Relaxed structures from a DFT study of the etch step (*N)2(*NH)Si(NH2) + HI(g) → (*N)2(*NH)SiI + NH3(g) (HI replacing NH2) on β-Si3N4(0001) with 6.0 NH2 and 6.0 NH per nm²

They can include metastable forms and reference structures, such as a clean host or a free molecule. Learned potentials proposed many of the starting structures, and made any amorphous part.

A slab (H46IN69Si45), relaxed in r2SCAN+rVV10 with the first 60 atoms held:
161
Lattice="13.1581 0 0 -6.5791 11.3953 0 0 0 25" pbc="T T F"
H 10.907 0.976 6
H 6.859 1.361 6
H 1.971 1.461 6
H 4.328 4.775 6
H 0.28 5.159 6
H 8.55 5.26 6
H -2.251 8.573 6
H 6.859 8.958 6
H 1.971 9.058 6
H 4.546 1.866 6.36
H -0.657 2.727 6.36
H 9.269 3.005 6.359
H -2.033 5.664 6.36
H 5.922 6.525 6.36
H 2.689 6.803 6.359
H 4.546 9.463 6.36
H -0.657 10.323 6.36
H -3.89 10.602 6.359
N 8.772 0 7.197
Si 10.487 0.212 7.197
Si 7.731 1.379 7.197
Si 1.52 2.207 7.197
N -0.203 2.392 7.197
N 4.609 2.426 7.197
N 8.752 2.779 7.197
N 2.193 3.798 7.197
Si 3.908 4.011 7.197
Si 1.152 5.177 7.197
Si 8.099 6.006 7.197
N -1.97 6.225 7.197
N 6.376 6.191 7.197
N 2.173 6.577 7.197
N -4.386 7.597 7.197
Si -2.672 7.809 7.197
Si 7.731 8.975 7.197
Si 1.52 9.804 7.197
N -0.203 9.989 7.197
N 4.609 10.023 7.197
N -4.406 10.375 7.197
N 4.386 0 8.649
N 10.985 1.02 8.649
N 1.97 1.372 8.649
N 6.783 1.406 8.649
Si 5.059 1.591 8.649
Si -1.152 2.42 8.649
Si 9.251 3.586 8.649
N -2.193 3.799 8.649
N 4.406 4.818 8.649
N 0.203 5.205 8.649
N 8.549 5.171 8.649
Si -1.52 5.389 8.649
Si 5.427 6.218 8.649
Si 2.672 7.384 8.649
N 4.386 7.597 8.649
N -2.173 8.617 8.649
N 1.97 8.969 8.649
N 6.782 9.003 8.649
Si 5.059 9.188 8.649
Si -1.152 10.017 8.649
Si -3.908 11.183 8.649
N 8.772 0.002 10.124
Si 10.493 0.202 10.105
Si 7.74 1.391 10.103
Si 1.505 2.213 10.085
N -0.219 2.386 10.1
N 4.61 2.414 10.099
N 8.758 2.795 10.097
N 2.19 3.799 10.125
Si 3.911 4.006 10.103
Si 1.158 5.194 10.107
Si 8.084 6.005 10.104
N -1.959 6.209 10.097
N 6.359 6.191 10.096
N 2.182 6.592 10.094
N 8.771 7.596 10.127
Si -2.666 7.793 10.1
Si 7.736 8.983 10.102
Si 1.51 9.807 10.101
N -0.216 9.987 10.092
N 4.619 10.013 10.094
N -4.398 10.386 10.093
N 1.972 1.376 11.537
Si -1.157 9.996 11.55
Si -3.897 11.189 11.544
N 10.982 1.002 11.56
N 6.796 1.411 11.56
Si 5.077 1.585 11.552
Si -1.169 2.4 11.563
Si 9.248 3.607 11.559
N 4.392 4.815 11.554
N 0.223 5.216 11.561
N 8.533 5.179 11.558
Si -1.494 5.383 11.561
Si 5.413 6.211 11.559
Si 2.669 7.405 11.555
N 4.389 7.605 11.649
N -2.176 8.602 11.552
N 1.955 8.979 11.553
N 6.798 9.029 11.559
Si 5.075 9.193 11.56
N -2.185 11.388 11.642
N -2.189 3.796 11.655
Si 1.539 2.268 12.936
N -0.148 2.379 12.944
N 4.56 2.46 12.929
N 8.745 2.738 12.942
N 6.421 6.212 12.939
N -2.013 6.254 12.933
N 2.165 6.539 12.932
N -0.155 10.005 12.933
N 4.574 10.063 12.942
Si 10.479 0.235 13.04
Si 7.737 1.364 13.016
Si 3.908 4.04 13.032
Si 8.118 6.01 13.026
Si -2.681 7.816 13.013
Si 7.717 8.962 13.026
Si 1.543 9.8 13.024
N -4.385 10.331 12.954
Si 1.132 5.186 13.052
N 2.199 3.812 13.166
N -4.388 7.606 13.173
N 2.187 11.391 13.167
H 9.509 2.679 13.618
H -2.394 5.623 13.636
H 6.069 6.868 13.636
H 4.198 9.428 13.645
H -3.577 10.17 13.563
H -0.519 2.961 13.695
H 2.877 6.557 13.657
H -0.553 10.597 13.656
H 4.91 2.019 13.773
H 1.822 0.298 14.192
N 10.85 1.141 14.444
N 1.983 1.298 14.411
N 8.69 5.199 14.431
N -2.249 8.728 14.422
N 6.733 8.912 14.438
N 2.089 8.985 14.438
N 6.754 1.38 14.461
N 4.343 4.874 14.46
N 0.202 5.147 14.464
H 8.445 4.235 14.589
H 1.75 8.057 14.644
H -1.261 8.857 14.592
H 6.09 9.673 14.605
H 2.964 1.405 14.657
H 5.297 5.128 14.655
H -0.524 5.813 14.657
H 11.781 1.36 14.775
H 6.553 2.3 14.835
H 7.143 0.82 15.209
H 10.26 0.965 15.245
H 1.4 1.605 15.249
H 0.382 4.512 15.236
H 3.794 4.704 15.29
H 8.708 5.732 15.288
H -2.706 8.4 15.264
H 7.223 8.665 15.287
H 2.175 9.545 15.273
I 0.12 2.415 16.97

A slab (H43IN68Si45), relaxed in r2SCAN+rVV10 with the first 60 atoms held:
157
Lattice="13.1581 0 0 -6.5791 11.3953 0 0 0 25" pbc="T T F"
H 10.907 0.976 6
H 6.859 1.361 6
H 1.971 1.461 6
H 4.328 4.775 6
H 0.28 5.159 6
H 8.55 5.26 6
H -2.251 8.573 6
H 6.859 8.958 6
H 1.971 9.058 6
H 4.546 1.866 6.36
H -0.657 2.727 6.36
H 9.269 3.005 6.359
H -2.033 5.664 6.36
H 5.922 6.525 6.36
H 2.689 6.803 6.359
H 4.546 9.463 6.36
H -0.657 10.323 6.36
H -3.89 10.602 6.359
N 8.772 0 7.197
Si 10.487 0.212 7.197
Si 7.731 1.379 7.197
Si 1.52 2.207 7.197
N -0.203 2.392 7.197
N 4.609 2.426 7.197
N 8.752 2.779 7.197
N 2.193 3.798 7.197
Si 3.908 4.011 7.197
Si 1.152 5.177 7.197
Si 8.099 6.006 7.197
N -1.97 6.225 7.197
N 6.376 6.191 7.197
N 2.173 6.577 7.197
N -4.386 7.597 7.197
Si -2.672 7.809 7.197
Si 7.731 8.975 7.197
Si 1.52 9.804 7.197
N -0.203 9.989 7.197
N 4.609 10.023 7.197
N -4.406 10.375 7.197
N 4.386 0 8.649
N 10.985 1.02 8.649
N 1.97 1.372 8.649
N 6.783 1.406 8.649
Si 5.059 1.591 8.649
Si -1.152 2.42 8.649
Si 9.251 3.586 8.649
N -2.193 3.799 8.649
N 4.406 4.818 8.649
N 0.203 5.205 8.649
N 8.549 5.171 8.649
Si -1.52 5.389 8.649
Si 5.427 6.218 8.649
Si 2.672 7.384 8.649
N 4.386 7.597 8.649
N -2.173 8.617 8.649
N 1.97 8.969 8.649
N 6.782 9.003 8.649
Si 5.059 9.188 8.649
Si -1.152 10.017 8.649
Si -3.908 11.183 8.649
N 8.772 0 10.127
Si 10.492 0.198 10.101
Si 7.74 1.389 10.101
Si 1.508 2.212 10.097
N -0.217 2.388 10.098
N 4.614 2.413 10.096
N 8.76 2.792 10.095
N 2.192 3.8 10.125
Si 3.914 4.001 10.1
Si 1.158 5.192 10.101
Si 8.085 6.007 10.102
N -1.964 6.211 10.093
N 6.36 6.19 10.095
N 2.18 6.592 10.096
N -4.386 7.597 10.127
Si -2.666 7.797 10.102
Si 7.736 8.985 10.102
Si 1.505 9.805 10.102
N -0.219 9.989 10.095
N 4.618 10.01 10.094
N -4.404 10.393 10.094
N 4.387 0 11.649
N 10.985 1.002 11.556
N 1.961 1.378 11.566
N 6.797 1.416 11.555
Si 5.079 1.583 11.553
Si -1.175 2.405 11.551
Si 9.243 3.604 11.556
N -2.194 3.799 11.649
N 4.409 4.805 11.553
N 0.213 5.22 11.553
N 8.53 5.176 11.556
Si -1.507 5.389 11.558
Si 5.417 6.209 11.557
Si 2.666 7.404 11.558
N 4.384 7.597 11.65
N -2.169 8.599 11.555
N 1.953 8.977 11.556
N 6.793 9.005 11.552
Si 5.076 9.183 11.556
Si -1.163 10.001 11.558
Si -3.908 11.187 11.557
N -0.167 2.416 12.939
N 4.569 2.463 12.928
N 8.75 2.728 12.937
N 6.417 6.21 12.943
N -2.012 6.257 12.938
N 2.163 6.533 12.94
N -0.156 10.012 12.937
N 4.567 10.053 12.934
N -4.415 10.316 12.92
Si 10.478 0.226 13.025
Si 7.725 1.363 13.02
Si 1.516 2.254 12.978
Si 3.903 4.033 13.017
Si 1.133 5.176 13.019
Si 8.115 6.006 13.023
Si -2.685 7.829 13.024
Si 7.718 8.958 13.02
Si 1.539 9.805 13.023
N 2.194 3.811 13.136
N 8.772 0.001 13.183
N 8.768 7.595 13.179
H 9.501 2.695 13.625
H -0.517 3.065 13.642
H -2.415 5.625 13.629
H 2.907 6.499 13.636
H 6.079 6.886 13.628
H 4.186 9.42 13.635
H -0.518 10.657 13.636
H 4.356 1.848 13.705
H -3.735 10.357 13.674
N 10.917 1.123 14.434
N 6.734 1.305 14.438
N 4.312 4.911 14.441
N 0.155 5.064 14.43
N 8.68 5.177 14.43
N -2.244 8.719 14.433
N 6.721 8.887 14.43
N 2.097 8.981 14.433
H 11.899 1.264 14.626
H 8.362 4.23 14.577
H 5.285 5.128 14.601
H -0.505 5.8 14.632
H 1.774 8.039 14.595
H -1.265 8.897 14.601
H 6.111 9.678 14.581
H 6.164 2.109 14.656
H 10.43 0.835 15.272
H 7.22 0.982 15.263
I 2.014 1.279 15.284
H 3.86 4.573 15.28
H 0.62 4.725 15.26
H 8.631 5.72 15.281
H -2.725 8.452 15.279
H 7.248 8.693 15.271
H 2.085 9.529 15.281
